Relaxed structures from a DFT study of Ga on As's site at the As core of the 30° Shockley partial in GaAs (F-43m)

They can include metastable forms and reference structures, such as a clean host or a free molecule. Learned potentials proposed many of the starting structures, and made any amorphous part.

The defect in the dipole's cell (As287Ga289, charge -2), relaxed in r2SCAN:
576
Lattice="21.4436 -19.6645 0.9696 20.3312 19.6645 -0.8532 0 0 16.0337" pbc="T T T"
As 12.494 9.412 -0.363
Ga 28.724 10.238 -0.288
As 17.195 6.134 -0.186
As 24.15 6.123 -0.153
Ga 19.512 6.942 -0.154
Ga 26.456 6.941 -0.207
As 19.488 9.396 -0.165
As 26.428 9.389 -0.209
Ga 14.828 10.218 -0.235
Ga 21.804 10.21 -0.158
As 14.855 12.679 -0.208
Ga 17.248 3.679 -0.122
Ga 24.214 3.672 -0.099
As 21.807 12.663 -0.123
Ga 17.188 13.49 -0.133
Ga 24.118 13.486 -0.148
As 24.151 15.936 -0.074
Ga 15.198 0.4 0.036
Ga 22.021 0.399 0.044
As 17.252 15.945 -0.048
Ga 19.586 16.778 -0.02
As 12.966 -0.433 0.133
Ga 26.858 -2.856 0.236
Ga 12.945 -2.891 0.284
As 31.641 -3.583 0.394
Ga 10.74 -6.28 0.452
Ga 31.622 -6.065 0.494
As 10.734 -3.895 0.489
As 8.398 -7 0.6
Ga 6.121 -2.874 0.74
Ga 33.999 -2.806 0.86
As 6.17 -0.414 0.884
Ga 3.936 0.419 0.946
As 41.221 -0.423 1.097
Ga 38.935 0.411 1.159
As 4.228 2.872 1.208
As 34.16 -0.364 1.278
Ga 6.597 3.67 1.292
As 6.64 6.139 1.372
Ga 34.489 3.748 1.504
As 34.528 6.188 1.534
Ga 8.986 6.928 1.556
Ga 11.327 10.256 1.616
As 11.449 2.824 1.68
As 32.189 2.996 1.673
As 13.701 6.154 1.718
Ga 29.908 7.002 1.671
As 29.892 9.438 1.692
Ga 9.575 -0.605 1.826
Ga 13.733 3.695 1.792
Ga 27.677 3.682 1.849
As 27.622 6.136 1.789
Ga 16.02 6.959 1.803
As 16.006 9.415 1.783
As 22.954 9.381 1.842
Ga 18.329 10.221 1.837
Ga 25.262 10.195 1.804
As 25.251 12.636 1.836
As 18.427 2.854 1.908
As 25.381 2.857 1.909
Ga 20.735 3.667 1.918
As 20.674 6.12 1.86
Ga 22.985 6.932 1.852
As 18.343 12.676 1.874
Ga 20.663 13.493 1.892
As 23.219 -0.419 2.046
As 30.041 -0.406 1.953
Ga 25.517 0.404 2.008
As 20.714 15.947 1.976
Ga 23.035 16.78 1.956
As 16.273 -0.413 2.107
Ga 11.686 0.37 2.067
Ga 18.564 0.403 2.067
As 18.731 -16.789 2.208
Ga 21.046 -15.961 2.177
As 21.04 -3.685 2.189
Ga 16.389 -2.865 2.215
Ga 23.351 -2.87 2.191
As 21.11 -13.504 2.252
Ga 16.5 -12.667 2.311
Ga 23.433 -12.688 2.263
As 16.502 -10.218 2.333
As 23.452 -10.229 2.29
Ga 18.811 -9.404 2.29
Ga 25.777 -9.413 2.334
As 18.787 -6.952 2.272
As 25.767 -6.955 2.306
Ga 14.146 -6.143 2.349
Ga 21.098 -6.137 2.257
As 14.1 -3.695 2.299
As 28.05 -3.677 2.284
Ga 30.371 -2.819 2.319
Ga 28.092 -6.133 2.377
Ga 9.534 -2.91 2.427
Ga 32.168 0.656 2.375
As 30.449 -10.256 2.483
Ga 11.878 -9.432 2.464
As 11.858 -6.998 2.487
As 32.792 -6.93 2.534
Ga 7.218 -6.202 2.618
As 7.253 -3.787 2.679
Ga 35.134 -6.148 2.756
As 35.19 -3.69 2.842
Ga 7.622 0.388 2.805
Ga 37.547 -2.889 2.936
As 2.84 -0.42 2.966
Ga 0.56 0.415 3.031
As 37.787 -0.436 3.145
Ga 35.506 0.366 3.242
As 7.762 2.848 3.308
As 35.617 2.855 3.458
Ga 10.14 3.583 3.579
As 10.165 6.077 3.594
Ga 33.381 6.99 3.558
As 12.494 9.413 3.649
Ga 31.083 3.85 3.688
As 31.051 6.263 3.678
Ga 12.488 6.935 3.694
Ga 28.738 10.229 3.72
As 14.923 2.851 3.837
As 28.84 2.863 3.84
As 17.189 6.126 3.823
Ga 26.463 6.95 3.8
As 19.489 9.394 3.843
As 26.432 9.397 3.797
Ga 14.825 10.224 3.775
As 14.846 12.687 3.805
As 21.915 2.853 3.932
Ga 17.241 3.668 3.892
Ga 24.216 3.671 3.907
As 24.158 6.124 3.853
Ga 19.507 6.939 3.857
Ga 21.806 10.212 3.85
As 21.816 12.668 3.885
Ga 17.179 13.491 3.881
Ga 24.131 13.492 3.855
As 24.181 15.948 3.933
Ga 22.057 0.402 4.041
Ga 28.912 0.383 3.978
As 17.234 15.946 3.974
Ga 19.565 16.776 3.994
As 19.767 -0.418 4.061
As 26.627 -0.42 4.056
Ga 15.062 0.399 4.098
As 22.187 -16.785 4.174
Ga 17.58 -15.964 4.23
Ga 24.523 -15.961 4.185
As 17.573 -3.689 4.213
As 24.529 -3.691 4.219
Ga 19.872 -2.869 4.184
As 12.765 -0.429 4.18
As 17.642 -13.505 4.297
As 24.589 -13.5 4.27
Ga 19.954 -12.685 4.264
Ga 26.924 -12.686 4.333
As 19.967 -10.228 4.291
Ga 15.349 -9.407 4.349
Ga 22.284 -9.412 4.29
As 15.325 -6.962 4.335
As 22.266 -6.956 4.27
Ga 17.626 -6.14 4.278
Ga 24.585 -6.144 4.295
Ga 12.919 -2.875 4.3
Ga 26.846 -2.864 4.252
As 13.051 -10.243 4.434
As 26.951 -10.221 4.352
As 29.297 -6.93 4.408
As 31.658 -3.58 4.398
Ga 29.286 -9.405 4.459
Ga 10.681 -6.145 4.493
Ga 31.628 -6.064 4.499
As 10.63 -3.696 4.484
As 8.387 -6.997 4.601
Ga 6.174 -2.89 4.704
As 6.376 -0.42 4.809
Ga 34.039 -2.844 4.853
Ga 32.254 0.651 4.858
Ga 4.081 0.413 4.951
As 41.153 -0.423 5.126
Ga 38.868 0.414 5.2
As 4.248 2.878 5.211
As 34.376 -0.43 5.273
Ga 6.595 3.713 5.274
As 6.64 6.168 5.386
Ga 34.512 3.752 5.483
As 34.537 6.19 5.541
As 32.228 2.976 5.636
Ga 8.989 6.934 5.556
Ga 11.327 10.26 5.624
As 11.374 2.779 5.696
As 13.673 6.11 5.729
Ga 29.904 7.007 5.71
As 29.892 9.439 5.714
Ga 13.709 3.639 5.803
Ga 27.669 3.685 5.827
As 27.617 6.139 5.798
Ga 16.002 6.932 5.81
As 15.995 9.394 5.789
As 22.961 9.388 5.85
Ga 18.321 10.207 5.844
Ga 25.271 10.202 5.812
As 25.26 12.65 5.848
As 30.242 -0.349 5.947
As 18.438 2.855 5.913
As 25.374 2.856 5.918
Ga 20.745 3.671 5.925
As 20.681 6.124 5.867
Ga 22.992 6.937 5.857
As 18.341 12.664 5.879
Ga 20.662 13.487 5.896
Ga 23.033 16.781 5.95
Ga 18.603 0.405 6.047
Ga 25.481 0.403 6.046
As 20.714 15.942 5.976
As 16.323 -0.424 6.066
As 23.193 -0.422 6.074
As 18.717 -16.787 6.22
Ga 21.036 -15.959 6.187
As 21.039 -3.688 6.203
Ga 16.407 -2.876 6.21
Ga 23.348 -2.872 6.203
Ga 11.641 0.369 6.24
As 21.105 -13.502 6.261
Ga 16.506 -12.666 6.316
Ga 23.428 -12.68 6.272
As 16.505 -10.218 6.344
As 23.452 -10.222 6.299
Ga 18.813 -9.405 6.301
Ga 25.779 -9.406 6.345
As 18.788 -6.953 6.285
As 25.775 -6.946 6.315
Ga 14.161 -6.161 6.345
Ga 21.098 -6.14 6.269
As 14.119 -3.713 6.277
As 28.074 -3.657 6.288
Ga 30.399 -2.782 6.318
Ga 11.883 -9.451 6.444
As 11.872 -7.02 6.439
Ga 28.104 -6.119 6.384
As 30.451 -10.251 6.492
As 32.788 -6.927 6.546
Ga 7.234 -6.204 6.627
Ga 9.539 -3.022 6.601
As 7.228 -3.767 6.707
Ga 35.129 -6.145 6.776
As 35.173 -3.686 6.878
As 2.852 -0.416 6.921
Ga 7.337 0.418 6.926
Ga 37.526 -2.878 6.957
Ga 0.572 0.419 6.998
As 9.517 -0.622 7.233
As 37.703 -0.418 7.199
Ga 35.41 0.443 7.332
As 7.752 2.847 7.292
As 35.6 2.9 7.479
Ga 10.146 3.589 7.621
As 10.152 6.077 7.603
Ga 33.376 6.988 7.567
Ga 31.085 3.729 7.674
As 31.071 6.18 7.677
Ga 12.484 6.928 7.704
As 12.491 9.406 7.655
Ga 28.727 10.23 7.729
As 14.943 2.847 7.845
As 28.813 2.886 7.839
As 17.192 6.13 7.83
Ga 26.458 6.941 7.811
As 26.429 9.39 7.807
Ga 14.825 10.213 7.782
As 14.852 12.675 7.81
Ga 28.999 0.442 7.911
As 21.914 2.852 7.943
Ga 17.253 3.676 7.894
Ga 24.216 3.672 7.918
As 24.152 6.124 7.864
Ga 19.512 6.94 7.864
As 19.488 9.394 7.852
Ga 21.805 10.209 7.859
As 21.807 12.663 7.894
Ga 17.185 13.486 7.884
Ga 24.12 13.481 7.866
As 24.141 15.934 7.94
As 26.7 -0.408 8.031
As 17.248 15.942 7.971
Ga 19.58 16.776 7.998
As 12.967 -0.461 8.149
As 19.736 -0.417 8.085
Ga 15.212 0.405 8.065
Ga 22.031 0.399 8.064
As 22.19 -16.783 8.176
Ga 17.58 -15.959 8.246
Ga 24.524 -15.957 8.185
As 17.565 -3.689 8.227
As 24.54 -3.683 8.225
Ga 19.866 -2.869 8.194
As 17.641 -13.502 8.309
As 24.588 -13.498 8.275
Ga 19.953 -12.684 8.275
Ga 26.921 -12.681 8.349
As 19.971 -10.227 8.3
Ga 22.287 -9.41 8.301
As 15.317 -6.963 8.349
As 22.273 -6.954 8.279
Ga 17.621 -6.141 8.289
Ga 24.592 -6.139 8.303
Ga 12.99 -2.922 8.298
Ga 26.859 -2.856 8.253
As 13.035 -10.232 8.447
As 26.948 -10.218 8.367
Ga 15.341 -9.412 8.359
As 29.293 -6.932 8.419
As 31.641 -3.582 8.411
Ga 29.284 -9.407 8.469
Ga 10.737 -6.305 8.482
Ga 31.621 -6.064 8.511
As 10.758 -3.898 8.487
As 8.395 -7.004 8.61
Ga 6.111 -2.901 8.733
Ga 33.998 -2.806 8.877
As 6.143 -0.427 8.875
Ga 3.903 0.436 8.982
As 41.209 -0.424 9.117
Ga 38.926 0.412 9.177
As 4.222 2.882 9.225
As 34.158 -0.364 9.294
Ga 6.592 3.674 9.294
As 6.637 6.14 9.393
Ga 34.491 3.743 9.521
As 34.531 6.182 9.551
Ga 8.983 6.924 9.573
Ga 11.326 10.252 9.633
As 11.422 2.803 9.697
As 32.189 2.995 9.691
As 13.685 6.126 9.735
Ga 29.91 7 9.688
As 29.894 9.437 9.71
As 9.581 -0.628 9.77
Ga 13.738 3.664 9.811
As 27.623 6.137 9.807
Ga 16.012 6.941 9.82
As 15.998 9.4 9.8
Ga 25.274 10.207 9.821
As 18.432 2.856 9.924
As 25.382 2.857 9.926
Ga 20.742 3.67 9.934
Ga 27.679 3.682 9.866
As 20.679 6.124 9.877
Ga 22.991 6.939 9.869
As 22.963 9.391 9.859
Ga 18.324 10.212 9.854
As 18.339 12.669 9.891
As 25.267 12.656 9.852
Ga 20.661 13.487 9.91
As 30.04 -0.406 9.971
Ga 25.522 0.405 10.025
As 20.71 15.942 9.993
Ga 23.03 16.773 9.976
As 16.282 -0.417 10.125
As 23.226 -0.419 10.065
Ga 11.769 0.384 10.086
Ga 18.575 0.405 10.083
As 18.728 -16.789 10.227
Ga 21.043 -15.959 10.196
As 21.045 -3.687 10.207
Ga 16.408 -2.871 10.23
Ga 23.355 -2.87 10.209
As 21.107 -13.503 10.271
Ga 16.501 -12.67 10.328
Ga 23.429 -12.686 10.283
As 23.45 -10.227 10.31
Ga 18.814 -9.407 10.307
As 18.792 -6.955 10.29
As 25.765 -6.952 10.327
Ga 21.102 -6.139 10.274
As 14.119 -3.707 10.32
As 28.05 -3.676 10.301
Ga 30.37 -2.819 10.337
As 16.506 -10.222 10.351
Ga 25.774 -9.409 10.358
Ga 14.159 -6.158 10.365
Ga 28.091 -6.132 10.396
Ga 9.567 -3.017 10.425
Ga 32.167 0.655 10.392
As 30.447 -10.259 10.5
Ga 11.882 -9.443 10.479
As 11.867 -7.006 10.506
As 32.79 -6.934 10.551
Ga 7.242 -6.194 10.634
As 7.254 -3.754 10.689
Ga 35.132 -6.15 10.773
Ga 7.489 0.4 10.771
As 35.187 -3.692 10.859
Ga 37.544 -2.891 10.954
As 2.82 -0.425 10.987
Ga 0.542 0.418 11.049
As 37.781 -0.437 11.162
Ga 35.502 0.366 11.26
As 7.8 2.819 11.291
As 35.616 2.854 11.477
Ga 10.179 3.577 11.637
As 10.162 6.069 11.61
Ga 33.383 6.986 11.574
Ga 31.083 3.849 11.705
As 31.051 6.262 11.695
Ga 12.489 6.926 11.716
As 12.492 9.405 11.664
Ga 28.74 10.234 11.736
As 17.188 6.124 11.841
Ga 26.465 6.954 11.816
As 26.435 9.403 11.815
Ga 14.823 10.219 11.792
As 14.844 12.683 11.821
As 14.925 2.851 11.86
As 21.917 2.855 11.949
As 28.841 2.863 11.858
Ga 17.247 3.667 11.908
Ga 24.218 3.673 11.924
As 24.16 6.127 11.87
Ga 19.508 6.938 11.873
As 19.489 9.394 11.86
Ga 21.807 10.212 11.868
As 21.819 12.668 11.901
Ga 17.177 13.488 11.898
Ga 24.135 13.49 11.877
As 24.184 15.946 11.947
Ga 28.912 0.383 11.996
As 17.232 15.943 11.99
Ga 19.563 16.774 12.012
As 19.774 -0.418 12.076
As 26.628 -0.42 12.074
Ga 15.054 0.401 12.097
Ga 22.063 0.404 12.056
As 22.185 -16.784 12.192
Ga 17.578 -15.964 12.249
Ga 24.521 -15.959 12.209
As 17.577 -3.691 12.234
As 24.53 -3.689 12.238
Ga 19.875 -2.87 12.201
As 12.74 -0.434 12.204
As 17.64 -13.505 12.316
As 24.586 -13.501 12.289
Ga 19.952 -12.684 12.283
As 19.966 -10.227 12.31
Ga 22.283 -9.411 12.31
As 22.266 -6.956 12.29
Ga 17.631 -6.141 12.294
Ga 24.584 -6.142 12.315
Ga 12.936 -2.885 12.312
Ga 26.847 -2.864 12.27
Ga 26.923 -12.693 12.359
As 13.055 -10.248 12.449
As 26.951 -10.226 12.372
Ga 15.351 -9.41 12.366
As 15.329 -6.964 12.356
As 29.296 -6.932 12.425
As 31.657 -3.581 12.415
Ga 29.285 -9.408 12.478
Ga 10.682 -6.139 12.497
Ga 31.627 -6.065 12.516
As 10.64 -3.674 12.514
As 8.389 -6.988 12.624
Ga 6.178 -2.898 12.75
As 6.391 -0.436 12.833
Ga 34.038 -2.844 12.87
Ga 4.08 0.408 12.949
Ga 32.253 0.651 12.876
As 41.142 -0.425 13.142
Ga 38.86 0.414 13.216
As 4.253 2.867 13.226
As 34.375 -0.431 13.291
Ga 6.614 3.656 13.309
As 6.65 6.128 13.391
Ga 34.511 3.753 13.501
As 34.536 6.192 13.56
Ga 8.99 6.925 13.579
Ga 11.326 10.257 13.64
As 11.388 2.779 13.729
As 32.227 2.976 13.654
As 13.676 6.112 13.749
Ga 29.903 7.01 13.726
As 29.892 9.443 13.731
Ga 13.714 3.643 13.832
Ga 27.669 3.686 13.844
As 27.617 6.14 13.815
Ga 16.004 6.935 13.829
As 15.996 9.395 13.805
Ga 25.272 10.207 13.832
As 18.437 2.857 13.931
As 25.374 2.857 13.935
Ga 20.745 3.671 13.942
As 20.682 6.125 13.883
Ga 22.993 6.938 13.874
As 22.962 9.39 13.867
Ga 18.323 10.208 13.861
As 18.342 12.664 13.894
As 25.265 12.653 13.869
Ga 20.663 13.487 13.914
As 30.242 -0.349 13.965
As 20.719 15.942 13.99
Ga 23.04 16.779 13.972
As 16.314 -0.42 14.067
As 23.192 -0.421 14.092
Ga 18.596 0.406 14.051
Ga 25.48 0.404 14.064
As 18.716 -16.787 14.238
Ga 21.035 -15.959 14.207
As 21.038 -3.686 14.222
Ga 16.398 -2.872 14.223
Ga 23.347 -2.871 14.222
As 21.104 -13.502 14.279
Ga 16.505 -12.664 14.335
Ga 23.427 -12.681 14.293
As 23.452 -10.223 14.317
Ga 18.812 -9.403 14.32
As 18.786 -6.951 14.305
As 25.775 -6.947 14.332
Ga 21.096 -6.138 14.287
As 14.109 -3.702 14.307
As 28.074 -3.657 14.305
Ga 30.399 -2.782 14.335
Ga 11.582 0.355 14.266
As 16.504 -10.216 14.364
Ga 25.779 -9.407 14.363
As 11.871 -7.015 14.443
Ga 14.157 -6.151 14.358
Ga 28.103 -6.12 14.401
As 30.45 -10.259 14.506
Ga 11.882 -9.446 14.45
As 32.788 -6.93 14.561
Ga 9.54 -2.958 14.638
Ga 7.238 -6.19 14.658
As 7.24 -3.758 14.741
Ga 35.128 -6.146 14.792
As 35.173 -3.687 14.894
As 2.856 -0.419 14.924
Ga 37.526 -2.878 14.974
Ga 0.577 0.418 15.003
Ga 7.399 0.387 14.955
As 37.703 -0.418 15.218
As 9.551 -0.609 15.258
As 7.772 2.829 15.329
Ga 35.41 0.444 15.35
As 35.6 2.901 15.497
As 10.157 6.081 15.62
Ga 33.373 6.997 15.583
Ga 10.165 3.591 15.664
Ga 31.084 3.732 15.691
As 31.07 6.183 15.693
Ga 12.486 6.936 15.723
Ga 28.998 0.443 15.928
As 14.944 2.85 15.868
As 28.812 2.887 15.855
As 26.699 -0.408 16.049
As 21.91 2.852 15.961
As 19.723 -0.415 16.097
As 22.195 -16.786 16.19
Ga 24.532 -15.965 16.21
As 17.554 -3.683 16.244
As 24.539 -3.683 16.243
Ga 19.856 -2.867 16.21
Ga 17.58 -15.959 16.264
As 17.64 -13.501 16.326
As 24.592 -13.504 16.288
Ga 19.953 -12.683 16.293
As 19.97 -10.226 16.318
Ga 22.286 -9.409 16.318
As 22.271 -6.954 16.296
Ga 17.612 -6.135 16.305
Ga 24.591 -6.138 16.319
Ga 26.93 -12.699 16.358
As 26.952 -10.23 16.376
Ga 15.336 -9.404 16.376
As 15.308 -6.955 16.367
As 29.293 -6.934 16.434
As 13.029 -10.222 16.461
Ga 29.285 -9.41 16.484
